Relaxed structures from a DFT study of C on Al's site at the intrinsic stacking fault on (111) in AlSb (F-43m)

They can include metastable forms, forms that only their symmetry keeps from distorting, and reference structures, such as a clean host or a free molecule. Many lattices were held, and may come from another functional. Learned potentials proposed many of the starting structures, and made any amorphous part.

A periodic cell with the fault and a point defect at one site (95 Al, 1 C and 96 Sb atoms, charge +1), relaxed in r2SCAN:
192
Lattice="13.1117 -7.5701 0 0 15.1401 0 0 0 28.5801" pbc="T T T"
Sb 6.558 -3.786 2.669
Sb 10.919 -3.781 2.651
Sb -0.001 -0.001 2.655
Sb 4.371 -0.001 2.655
Sb 8.743 -0.002 2.669
Sb 2.185 3.786 2.655
Sb 6.563 3.789 2.651
Sb 10.924 3.784 2.669
Sb 0 7.572 2.669
Sb 4.37 7.572 2.669
Sb 8.739 7.568 2.669
Sb 2.185 11.346 2.651
Al 13.105 -5.043 3.533
Al 4.378 2.527 3.533
Al 2.185 13.87 3.533
Al 8.745 -5.05 3.563
Al 6.554 -1.261 3.554
Al 10.931 -1.263 3.563
Al 8.738 2.521 3.563
Al 2.185 6.307 3.554
Al 6.552 6.307 3.563
Al 10.928 6.309 3.554
Al -0.001 10.098 3.563
Al 4.371 10.098 3.563
Sb 13.101 -5.041 6.213
Sb 6.555 -1.262 6.236
Sb 4.38 2.529 6.213
Sb 2.185 6.308 6.236
Sb 10.926 6.308 6.236
Sb 2.185 13.866 6.213
Sb 10.936 -1.266 6.25
Sb 8.732 2.516 6.25
Sb 13.109 2.534 6.25
Sb 6.545 6.304 6.25
Sb 4.372 10.104 6.25
Sb 8.749 10.086 6.25
Al 2.185 1.261 7.039
Al 10.941 -6.317 7.141
Al 4.37 -2.507 7.141
Al 8.742 -2.524 7.123
Al 6.541 1.253 7.142
Al 10.926 1.261 7.137
Al 0.014 5.038 7.142
Al 4.356 5.038 7.142
Al 8.74 5.046 7.123
Al 2.185 8.833 7.123
Al 6.556 8.831 7.137
Al 0 12.633 7.141
Sb 2.185 1.261 9.711
Sb 10.955 -6.317 9.835
Sb 4.363 -2.494 9.835
Sb 8.735 -2.521 9.8
Sb 6.526 1.253 9.835
Sb 10.926 1.261 9.821
Sb 0.022 5.025 9.835
Sb 4.348 5.025 9.835
Sb 8.746 5.049 9.8
Sb 2.185 8.825 9.8
Sb 6.556 8.831 9.821
Sb 0.007 12.646 9.835
Al 6.548 -3.775 10.703
Al 10.921 -3.782 10.688
Al 0.07 0.04 10.739
Al 4.3 0.04 10.739
Al 8.728 0.001 10.703
Al 2.185 3.704 10.74
Al 6.561 3.788 10.688
Al 10.933 3.795 10.703
Al 0.005 7.558 10.703
Al 4.365 7.558 10.703
Al 8.754 7.571 10.703
Al 2.185 11.348 10.688
Sb 10.887 -3.763 13.371
Sb 6.496 -3.733 13.39
Sb 8.665 0.025 13.39
Sb 6.594 3.807 13.372
Sb 10.986 3.838 13.39
Sb 0.015 7.492 13.39
Sb 4.354 7.491 13.39
Sb 8.817 7.595 13.39
Sb 2.185 11.31 13.371
Sb 0.293 0.169 13.489
Sb 4.077 0.168 13.489
Sb 2.184 3.447 13.489
Al 11.018 -6.254 14.306
Al 13.109 -2.631 14.306
Al 8.706 -2.504 14.297
C 2.184 1.261 14.26
Al 6.462 1.316 14.306
Al 10.925 1.261 14.276
Al 4.371 4.938 14.306
Al 8.775 5.066 14.297
Al 2.184 8.791 14.297
Al 6.555 8.831 14.276
Al 0.093 12.668 14.305
Al 4.276 12.668 14.306
Sb 2.186 1.262 16.597
Sb 10.915 -6.296 16.973
Sb 8.739 -2.522 16.975
Sb 13.095 -2.519 16.974
Sb 6.568 1.274 16.973
Sb 10.927 1.262 16.958
Sb 8.744 5.048 16.975
Sb 4.388 5.051 16.974
Sb 2.186 8.829 16.975
Sb 6.556 8.832 16.958
Sb 0.005 12.6 16.973
Sb 4.366 12.6 16.974
Al 0.017 0.01 17.747
Al 4.354 0.01 17.747
Al 2.186 3.766 17.747
Al 10.92 -3.781 17.882
Al 8.75 -0.001 17.866
Al 13.109 0.009 17.866
Al 6.563 3.789 17.882
Al 10.922 3.778 17.866
Al 4.374 7.579 17.866
Al 8.733 7.569 17.866
Al 2.186 11.348 17.882
Al 6.562 11.348 17.866
Sb 0.038 0.022 20.447
Sb 4.334 0.022 20.447
Sb 2.186 3.742 20.448
Sb 10.922 -3.782 20.547
Sb 8.738 0.007 20.534
Sb 13.108 -0.006 20.534
Sb 6.561 3.788 20.547
Sb 10.934 3.785 20.534
Sb 4.375 7.564 20.534
Sb 8.745 7.577 20.534
Sb 2.186 11.35 20.547
Sb 6.549 11.354 20.534
Al 8.736 -5.042 21.435
Al 2.186 -1.256 21.404
Al 10.92 -1.258 21.435
Al 6.529 -1.246 21.379
Al 0.005 2.521 21.404
Al 4.367 2.521 21.404
Al 8.748 2.528 21.435
Al 2.186 6.277 21.379
Al 6.563 6.312 21.435
Al 10.954 6.325 21.379
Al 0.001 10.087 21.435
Al 4.37 10.087 21.435
Sb 8.738 -5.044 24.106
Sb 2.186 -1.256 24.083
Sb 6.539 -1.251 24.065
Sb 10.923 -1.259 24.106
Sb 0.005 2.521 24.083
Sb 4.367 2.521 24.083
Sb 8.746 2.526 24.106
Sb 2.186 6.289 24.065
Sb 6.56 6.311 24.106
Sb 10.944 6.319 24.065
Sb 0.001 10.089 24.106
Sb 4.371 10.089 24.106
Al 10.93 -6.307 24.984
Al 4.368 -2.521 24.984
Al 8.726 -2.514 24.979
Al 2.186 1.262 24.988
Al 6.554 1.264 24.984
Al 10.927 1.262 25.004
Al 0.001 5.044 24.984
Al 4.371 5.044 24.984
Al 8.758 5.056 24.979
Al 2.186 8.814 24.979
Al 6.557 8.832 25.004
Al 0.003 12.619 24.984
Sb 10.927 -6.308 27.664
Sb 4.371 -2.524 27.664
Sb 8.731 -2.517 27.66
Sb 2.186 1.262 27.665
Sb 6.556 1.262 27.664
Sb 10.927 1.262 27.679
Sb 0 5.047 27.664
Sb 4.371 5.047 27.664
Sb 8.751 5.053 27.66
Sb 2.186 8.82 27.66
Sb 6.556 8.832 27.679
Sb 0.001 12.617 27.663
Al 10.92 -3.781 28.549
Al 6.563 3.789 28.549
Al 2.186 11.347 28.549
Al 6.555 -3.784 28.567
Al 0 0 28.556
Al 4.371 0 28.556
Al 8.74 0.001 28.567
Al 2.186 3.786 28.556
Al 10.928 3.787 28.567
Al 0.001 7.568 28.567
Al 4.371 7.568 28.567
Al 8.743 7.571 28.567

A periodic cell with the fault and a point defect at one site (95 Al, 1 C and 96 Sb atoms, charge +1), relaxed in r2SCAN:
192
Lattice="13.1117 -7.5701 0 0 15.1401 0 0 0 28.5801" pbc="T T T"
Al 6.566 -3.791 -0.001
Al 6.546 3.779 -0.001
Al 0 7.582 -0.001
Sb 6.58 -3.799 2.688
Sb 10.925 -3.779 2.667
Sb 0 0 2.652
Sb 4.377 -0.001 2.667
Sb 8.741 0 2.657
Sb 2.187 3.791 2.667
Sb 6.532 3.772 2.688
Sb 10.922 3.781 2.667
Sb 0 7.598 2.688
Sb 4.371 7.57 2.657
Sb 8.735 7.569 2.667
Sb 2.19 11.35 2.667
Al 2.187 -1.262 3.531
Al 0 2.525 3.531
Al 10.925 6.308 3.531
Al 8.769 -5.063 3.597
Al 6.564 -1.268 3.554
Al 10.928 -1.251 3.554
Al 4.343 2.507 3.597
Al 8.732 2.52 3.554
Al 2.184 6.319 3.554
Al 6.548 6.302 3.554
Al 0 10.126 3.597
Al 4.38 10.09 3.554
Sb 2.197 -1.268 6.213
Sb 6.571 -1.271 6.234
Sb 10.928 -1.244 6.235
Sb 0.001 2.537 6.213
Sb 8.726 2.516 6.235
Sb 2.185 6.326 6.235
Sb 6.542 6.299 6.235
Sb 10.916 6.302 6.213
Sb 4.386 10.086 6.235
Sb 8.793 -5.076 6.303
Sb 4.32 2.494 6.303
Sb 0 10.153 6.303
Al 4.383 -2.53 7.107
Al 8.76 -2.531 7.133
Al 6.541 1.25 7.133
Al 10.925 1.282 7.133
Al 4.353 5.04 7.133
Al 8.73 5.04 7.107
Al 0.001 5.061 7.107
Al 6.572 8.82 7.133
Al 2.188 8.852 7.133
Al 11.01 -6.355 7.17
Al 2.103 1.214 7.17
Al 0.001 12.713 7.17
Sb 8.8 -2.568 9.807
Sb 4.402 -2.542 9.78
Sb 6.487 1.233 9.807
Sb 10.937 1.336 9.807
Sb 4.312 5.001 9.807
Sb 8.71 5.029 9.78
Sb 0 5.083 9.78
Sb 6.626 8.804 9.807
Sb 2.176 8.906 9.807
Sb 11.215 -6.474 9.91
Sb 1.897 1.095 9.91
Sb 0.001 12.951 9.911
Al 6.588 -3.803 10.699
Al 11.017 -3.837 10.719
Al 4.28 -0.052 10.719
C 0.001 0.001 10.682
Al 8.742 0.001 10.701
Al 2.096 3.733 10.719
Al 6.525 3.767 10.699
Al 10.928 3.89 10.719
Al 8.833 7.519 10.719
Al 0.001 7.607 10.699
Al 4.372 7.57 10.701
Al 2.185 11.459 10.719
Sb 0 -0.001 13.022
Sb 6.556 -3.785 13.379
Sb 10.929 -3.768 13.386
Sb 4.384 -0.011 13.386
Sb 8.742 0 13.382
Sb 2.183 3.801 13.386
Sb 6.556 3.784 13.379
Sb 10.911 3.778 13.386
Sb 0.001 7.57 13.379
Sb 4.371 7.569 13.382
Sb 8.728 7.559 13.386
Sb 2.202 11.348 13.387
Al 10.941 -6.317 14.169
Al 2.17 1.252 14.169
Al 0 12.633 14.169
Al 4.377 -2.528 14.296
Al 8.731 -2.52 14.287
Al 6.564 1.268 14.287
Al 10.929 1.251 14.287
Al 4.38 5.049 14.287
Al 8.735 5.042 14.296
Al 0 5.054 14.296
Al 2.184 8.821 14.287
Al 6.548 8.838 14.287
Sb 10.96 -6.327 16.882
Sb 2.153 1.242 16.881
Sb 0.001 12.654 16.882
Sb 4.378 -2.528 16.971
Sb 8.746 -2.526 16.966
Sb 6.553 1.259 16.966
Sb 10.927 1.266 16.966
Sb 4.367 5.044 16.966
Sb 8.735 5.042 16.971
Sb 0.001 5.054 16.971
Sb 2.186 8.835 16.967
Sb 6.56 8.829 16.967
Al 10.933 -3.806 17.83
Al 4.351 0.004 17.829
Al 2.18 3.764 17.829
Al 10.942 3.8 17.83
Al 8.763 7.574 17.829
Al 2.172 11.37 17.83
Al 6.563 -3.789 17.867
Al 0.001 0 17.855
Al 8.742 0 17.864
Al 6.55 3.781 17.866
Al 0.001 7.577 17.866
Al 4.372 7.569 17.864
Sb 6.555 -3.785 20.537
Sb 10.927 -3.798 20.511
Sb 0 -0.001 20.529
Sb 4.36 0.006 20.51
Sb 8.741 -0.001 20.536
Sb 2.185 3.772 20.51
Sb 6.557 3.785 20.536
Sb 10.938 3.791 20.511
Sb 0 7.568 20.537
Sb 4.371 7.569 20.536
Sb 8.752 7.576 20.51
Sb 2.175 11.361 20.511
Al 8.743 -5.048 21.422
Al 2.186 -1.263 21.422
Al 6.547 -1.257 21.416
Al 10.927 -1.273 21.416
Al 0 2.524 21.422
Al 4.369 2.522 21.422
Al 8.751 2.528 21.415
Al 2.186 6.297 21.416
Al 6.566 6.313 21.415
Al 10.926 6.308 21.422
Al 0 10.095 21.422
Al 4.362 10.098 21.416
Sb 8.742 -5.047 24.098
Sb 2.187 -1.263 24.102
Sb 6.551 -1.26 24.096
Sb 10.927 -1.268 24.096
Sb 0 2.525 24.102
Sb 4.37 2.523 24.098
Sb 8.746 2.526 24.096
Sb 2.185 6.302 24.096
Sb 6.561 6.31 24.096
Sb 10.925 6.307 24.102
Sb 0 10.094 24.098
Sb 4.366 10.096 24.096
Al 10.926 -6.308 24.992
Al 4.372 -2.525 25.002
Al 8.738 -2.523 24.987
Al 2.186 1.262 24.992
Al 6.558 1.264 24.987
Al 10.928 1.258 24.987
Al 0 5.048 25.002
Al 4.374 5.047 24.987
Al 8.74 5.046 25.002
Al 2.184 8.828 24.987
Al 6.554 8.834 24.987
Al 0 12.616 24.992
Sb 10.924 -6.307 27.672
Sb 4.377 -2.527 27.686
Sb 8.739 -2.524 27.668
Sb 2.187 1.263 27.672
Sb 6.556 1.263 27.668
Sb 10.927 1.26 27.668
Sb 4.372 5.046 27.668
Sb 8.735 5.043 27.686
Sb 0 5.054 27.686
Sb 2.184 8.83 27.668
Sb 6.555 8.833 27.668
Sb 0 12.614 27.672
Al 10.923 -3.783 28.564
Al 0 0 28.553
Al 4.374 0.002 28.563
Al 8.741 0 28.557
Al 2.188 3.787 28.563
Al 10.927 3.781 28.564
Al 4.371 7.57 28.557
Al 8.738 7.572 28.564
Al 2.185 11.352 28.564

A periodic cell with the fault and a point defect at one site (95 Al, 1 C and 96 Sb atoms, charge +1), relaxed in r2SCAN:
192
Lattice="13.1117 -7.5701 0 0 15.1401 0 0 0 28.5801" pbc="T T T"
Sb 6.546 -3.779 2.646
Sb 6.566 3.791 2.646
Sb 0 7.559 2.646
Sb 10.926 -3.785 2.651
Sb 0 0 2.655
Sb 4.371 0 2.651
Sb 8.741 0 2.668
Sb 2.186 3.785 2.651
Sb 10.927 3.785 2.651
Sb 4.371 7.57 2.668
Sb 8.741 7.571 2.651
Sb 2.185 11.355 2.651
Al 8.735 -5.042 3.536
Al 2.187 -1.262 3.544
Al 0 2.525 3.544
Al 4.378 2.528 3.535
Al 10.925 6.308 3.544
Al 0 10.086 3.535
Al 6.553 -1.261 3.555
Al 10.928 -1.264 3.555
Al 8.743 2.526 3.555
Al 2.184 6.306 3.555
Al 6.559 6.309 3.555
Al 4.369 10.096 3.555
Sb 8.734 -5.043 6.218
Sb 2.188 -1.264 6.224
Sb 6.556 -1.265 6.238
Sb 10.929 -1.262 6.238
Sb 0 2.525 6.224
Sb 4.379 2.527 6.217
Sb 8.74 2.524 6.238
Sb 2.183 6.308 6.238
Sb 6.557 6.305 6.238
Sb 10.925 6.306 6.224
Sb 0 10.084 6.218
Sb 4.373 10.094 6.238
Al 10.92 -6.305 7.099
Al 4.369 -2.522 7.132
Al 8.745 -2.525 7.128
Al 2.193 1.265 7.099
Al 6.554 1.259 7.128
Al 10.927 1.264 7.128
Al 0.001 5.043 7.132
Al 4.368 5.045 7.128
Al 8.744 5.048 7.132
Al 2.186 8.835 7.128
Al 6.559 8.829 7.128
Al 0.001 12.608 7.099
Sb 10.918 -6.304 9.778
Sb 4.367 -2.522 9.818
Sb 8.749 -2.528 9.813
Sb 2.195 1.266 9.778
Sb 6.55 1.255 9.813
Sb 10.926 1.268 9.813
Sb 0.001 5.04 9.818
Sb 4.364 5.042 9.813
Sb 8.747 5.048 9.818
Sb 2.187 8.838 9.813
Sb 6.563 8.825 9.813
Sb 0.001 12.605 9.778
Al 0.001 -0.001 10.614
Al 6.558 -3.787 10.697
Al 10.931 -3.8 10.717
Al 4.358 0.002 10.717
Al 8.742 -0.001 10.706
Al 2.183 3.77 10.717
Al 6.556 3.783 10.697
Al 10.937 3.794 10.717
Al 0.001 7.57 10.697
Al 4.371 7.569 10.706
Al 8.756 7.572 10.717
Al 2.177 11.364 10.717
Sb 0 -0.002 13.297
Sb 6.558 -3.788 13.387
Sb 10.933 -3.817 13.423
Sb 4.341 0.008 13.423
Sb 8.742 -0.001 13.402
Sb 2.179 3.753 13.423
Sb 6.555 3.783 13.387
Sb 10.95 3.805 13.423
Sb 0 7.571 13.387
Sb 4.371 7.568 13.402
Sb 8.771 7.578 13.423
Sb 2.163 11.374 13.423
Al 10.997 -6.351 14.33
Al 4.374 -2.527 14.283
Al 8.747 -2.535 14.288
Al 2.115 1.219 14.33
Al 6.545 1.26 14.288
Al 10.933 1.27 14.288
Al 0 5.048 14.283
Al 4.365 5.035 14.288
Al 8.739 5.044 14.283
Al 2.18 8.84 14.288
Al 6.568 8.83 14.288
Al 0.001 12.697 14.33
Sb 8.798 -2.573 16.974
Sb 4.404 -2.543 16.968
Sb 6.486 1.237 16.974
Sb 10.943 1.335 16.974
Sb 4.315 4.996 16.974
Sb 8.71 5.028 16.968
Sb 0.001 5.083 16.968
Sb 6.628 8.808 16.974
Sb 2.171 8.904 16.974
Sb 11.219 -6.477 17.079
Sb 1.895 1.092 17.078
Sb 0.001 12.954 17.079
Al 6.59 -3.804 17.875
Al 11.011 -3.841 17.886
C 0.001 0 17.856
Al 4.282 -0.045 17.886
Al 8.743 0 17.857
Al 2.102 3.729 17.886
Al 6.524 3.766 17.875
Al 10.934 3.886 17.886
Al 8.833 7.525 17.886
Al 0.001 7.607 17.875
Al 4.372 7.57 17.857
Al 2.18 11.455 17.886
Sb 0 0 20.174
Sb 6.561 -3.788 20.542
Sb 10.918 -3.775 20.542
Sb 4.383 0.003 20.542
Sb 8.741 0 20.527
Sb 2.194 3.794 20.542
Sb 6.551 3.782 20.542
Sb 10.923 3.773 20.542
Sb 0 7.576 20.542
Sb 4.371 7.57 20.527
Sb 8.729 7.573 20.542
Sb 2.189 11.343 20.542
Al 2.168 -1.251 21.319
Al 0 2.504 21.319
Al 10.943 6.318 21.319
Al 8.741 -5.046 21.44
Al 6.567 -1.267 21.432
Al 10.926 -1.249 21.432
Al 4.371 2.524 21.44
Al 8.731 2.517 21.432
Al 2.186 6.321 21.432
Al 6.545 6.303 21.432
Al 0.001 10.093 21.44
Al 4.381 10.087 21.432
Sb 2.147 -1.239 24.02
Sb 0 2.481 24.02
Sb 10.964 6.331 24.02
Sb 8.74 -5.045 24.108
Sb 6.554 -1.256 24.101
Sb 10.923 -1.264 24.101
Sb 4.372 2.525 24.108
Sb 8.746 2.523 24.101
Sb 2.189 6.306 24.101
Sb 6.557 6.314 24.101
Sb 0 10.093 24.108
Sb 4.365 10.094 24.101
Al 4.344 -2.507 24.947
Al 0 5.017 24.947
Al 8.768 5.063 24.947
Al 10.931 -6.31 24.975
Al 8.737 -2.521 25
Al 2.18 1.26 24.975
Al 6.559 1.266 25
Al 10.928 1.258 25
Al 4.375 5.049 25
Al 2.184 8.828 25
Al 6.553 8.836 25
Al 0 12.624 24.975
Sb 4.354 -2.513 27.632
Sb 0 5.028 27.632
Sb 8.758 5.057 27.632
Sb 10.931 -6.31 27.653
Sb 8.738 -2.521 27.672
Sb 2.181 1.26 27.653
Sb 6.559 1.264 27.672
Sb 10.926 1.259 27.672
Sb 4.374 5.049 27.672
Sb 2.185 8.829 27.672
Sb 6.553 8.835 27.672
Sb 0 12.623 27.653
Al 6.541 -3.775 28.545
Al 6.571 3.795 28.545
Al 0 7.554 28.545
Al 10.927 -3.787 28.552
Al 0 0.001 28.558
Al 4.368 0.002 28.552
Al 8.741 0.001 28.57
Al 2.185 3.783 28.552
Al 10.929 3.788 28.552
Al 4.371 7.571 28.57
Al 8.744 7.572 28.552
Al 2.183 11.358 28.552

A periodic cell with the fault and a point defect at one site (95 Al, 1 C and 96 Sb atoms, charge +1), relaxed in r2SCAN:
192
Lattice="13.1117 -7.5701 0 0 15.1401 0 0 0 28.5801" pbc="T T T"
Sb 0.037 0.02 2.577
Sb 4.333 0.02 2.577
Sb 2.185 3.741 2.577
Sb 10.926 -3.785 2.663
Sb 8.74 0.002 2.657
Sb 13.109 -0.004 2.657
Sb 6.557 3.784 2.662
Sb 10.93 3.783 2.657
Sb 4.373 7.566 2.657
Sb 8.743 7.573 2.657
Sb 2.185 11.353 2.663
Sb 6.552 11.353 2.657
Al 2.185 -1.257 3.531
Al 6.53 -1.248 3.505
Al 0.005 2.519 3.531
Al 4.366 2.519 3.531
Al 2.186 6.278 3.505
Al 10.952 6.322 3.505
Al 8.739 -5.045 3.554
Al 10.923 -1.262 3.555
Al 8.743 2.525 3.555
Al 6.56 6.308 3.554
Al 0.001 10.089 3.554
Al 4.37 10.089 3.554
Sb 8.739 -5.047 6.227
Sb 2.185 -1.257 6.209
Sb 6.54 -1.254 6.19
Sb 10.925 -1.261 6.227
Sb 0.004 2.52 6.21
Sb 4.366 2.52 6.21
Sb 8.743 2.523 6.227
Sb 2.185 6.29 6.19
Sb 6.558 6.309 6.227
Sb 10.942 6.316 6.19
Sb 0 10.09 6.227
Sb 4.371 10.09 6.227
Al 10.93 -6.309 7.108
Al 4.368 -2.521 7.108
Al 8.728 -2.517 7.101
Al 2.185 1.261 7.114
Al 6.552 1.262 7.108
Al 10.927 1.261 7.124
Al 0.001 5.043 7.108
Al 4.37 5.043 7.108
Al 8.754 5.053 7.101
Al 2.185 8.816 7.101
Al 6.556 8.831 7.123
Al 0.002 12.619 7.108
Sb 10.927 -6.31 9.786
Sb 4.371 -2.523 9.786
Sb 8.735 -2.52 9.781
Sb 2.185 1.262 9.791
Sb 6.556 1.26 9.786
Sb 10.927 1.262 9.8
Sb 0.001 5.047 9.786
Sb 4.37 5.047 9.786
Sb 8.748 5.05 9.781
Sb 2.185 8.824 9.781
Sb 6.556 8.832 9.8
Sb -0.001 12.618 9.786
Al 6.556 -3.783 10.693
Al 10.923 -3.783 10.678
Al 0 0 10.688
Al 4.371 0 10.688
Al 8.739 -0.002 10.693
Al 2.186 3.786 10.688
Al 6.559 3.787 10.678
Al 10.926 3.788 10.692
Al 0.003 7.569 10.693
Al 4.368 7.569 10.693
Al 8.743 7.568 10.693
Al 2.186 11.351 10.678
Sb 6.561 -3.782 13.385
Sb 10.927 -3.785 13.372
Sb 4.373 -0.001 13.379
Sb 8.741 -0.005 13.385
Sb 2.185 3.788 13.379
Sb 6.556 3.785 13.371
Sb 10.922 3.788 13.385
Sb 0.005 7.573 13.385
Sb 4.366 7.573 13.385
Sb 8.742 7.565 13.385
Sb 13.11 7.569 13.379
Sb 2.186 11.356 13.371
Al 10.925 -6.306 14.279
Al 8.75 -2.528 14.294
Al 13.109 -2.523 14.279
Al 2.185 1.262 14.269
Al 6.557 1.264 14.279
Al 10.926 1.262 14.277
Al 4.373 5.047 14.279
Al 8.732 5.042 14.294
Al 2.185 8.842 14.294
Al 6.556 8.832 14.277
Al 0.001 12.615 14.279
Al 4.369 12.615 14.279
Sb 4.376 -2.526 16.973
Sb 8.766 -2.536 16.994
Sb 2.186 1.263 16.96
Sb 6.562 1.261 16.973
Sb 10.927 1.263 16.968
Sb 8.718 5.034 16.994
Sb 13.108 5.044 16.973
Sb 0 5.053 16.973
Sb 4.372 5.053 16.972
Sb 6.557 8.833 16.968
Sb 10.922 8.831 16.973
Sb 2.186 8.86 16.994
Al 0 0 17.843
Al 4.373 0 17.842
Al 2.186 3.787 17.842
Al 6.566 -3.787 17.864
Al 10.956 -3.801 17.906
Al 8.749 -0.006 17.864
Al 6.528 3.769 17.905
Al 10.918 3.783 17.864
Al 0.003 7.58 17.864
Al 4.369 7.58 17.864
Al 8.735 7.565 17.864
Al 2.186 11.389 17.905
Sb 6.571 -3.79 20.544
Sb 4.383 -0.006 20.523
Sb 8.754 -0.009 20.544
Sb 2.186 3.799 20.523
Sb 10.913 3.78 20.544
Sb 0.003 7.586 20.544
Sb 4.369 7.586 20.544
Sb 8.73 7.561 20.544
Sb 13.101 7.564 20.524
Sb 10.979 -3.814 20.61
Sb 6.506 3.756 20.609
Sb 2.186 11.415 20.609
Al 8.757 -5.057 21.439
Al 6.567 -1.267 21.423
Al 10.945 -1.268 21.439
Al 8.727 2.513 21.439
Al 2.186 6.321 21.423
Al 6.54 6.302 21.439
Al 10.917 6.303 21.423
Al -0.001 10.113 21.439
Al 4.374 10.113 21.439
Al 2.186 -1.165 21.479
Al 0.084 2.477 21.48
Al 4.289 2.477 21.479
Sb 8.809 -5.073 24.113
Sb 6.584 -1.277 24.099
Sb 10.983 -1.306 24.113
Sb 8.675 2.497 24.113
Sb 2.186 6.34 24.1
Sb 6.501 6.263 24.113
Sb 10.9 6.293 24.1
Sb 0.012 10.165 24.113
Sb 4.36 10.164 24.113
Sb 2.186 -0.928 24.221
Sb 0.289 2.357 24.221
Sb 4.084 2.357 24.22
Al 11.017 -6.351 25.023
Al 8.773 -2.541 25.003
Al 4.364 -2.425 25.023
Al 6.468 1.219 25.023
C 2.187 1.263 24.998
Al 10.928 1.262 24.999
Al 0.082 4.991 25.023
Al 4.29 4.991 25.023
Al 8.712 5.029 25.003
Al 6.557 8.832 24.999
Al 2.186 8.867 25.003
Al 0.009 12.716 25.022
Sb 2.185 1.26 27.317
Sb 8.746 -2.527 27.673
Sb 13.104 -2.514 27.679
Sb 6.569 1.263 27.679
Sb 10.927 1.261 27.668
Sb 8.737 5.043 27.673
Sb 13.107 5.033 27.679
Sb 4.379 5.056 27.679
Sb 2.185 8.836 27.673
Sb 6.556 8.831 27.668
Sb 10.914 8.833 27.679
Sb 4.376 12.604 27.679
Al 0.016 0.008 28.458
Al 4.354 0.009 28.458
Al 2.186 3.765 28.458
Al 6.568 -3.792 28.569
Al 10.925 -3.785 28.574
Al 8.753 -0.008 28.569
Al 6.558 3.785 28.574
Al 10.915 3.778 28.569
Al 0.001 7.582 28.569
Al 4.37 7.582 28.569
Al 8.73 7.563 28.569
Al 2.186 11.353 28.574
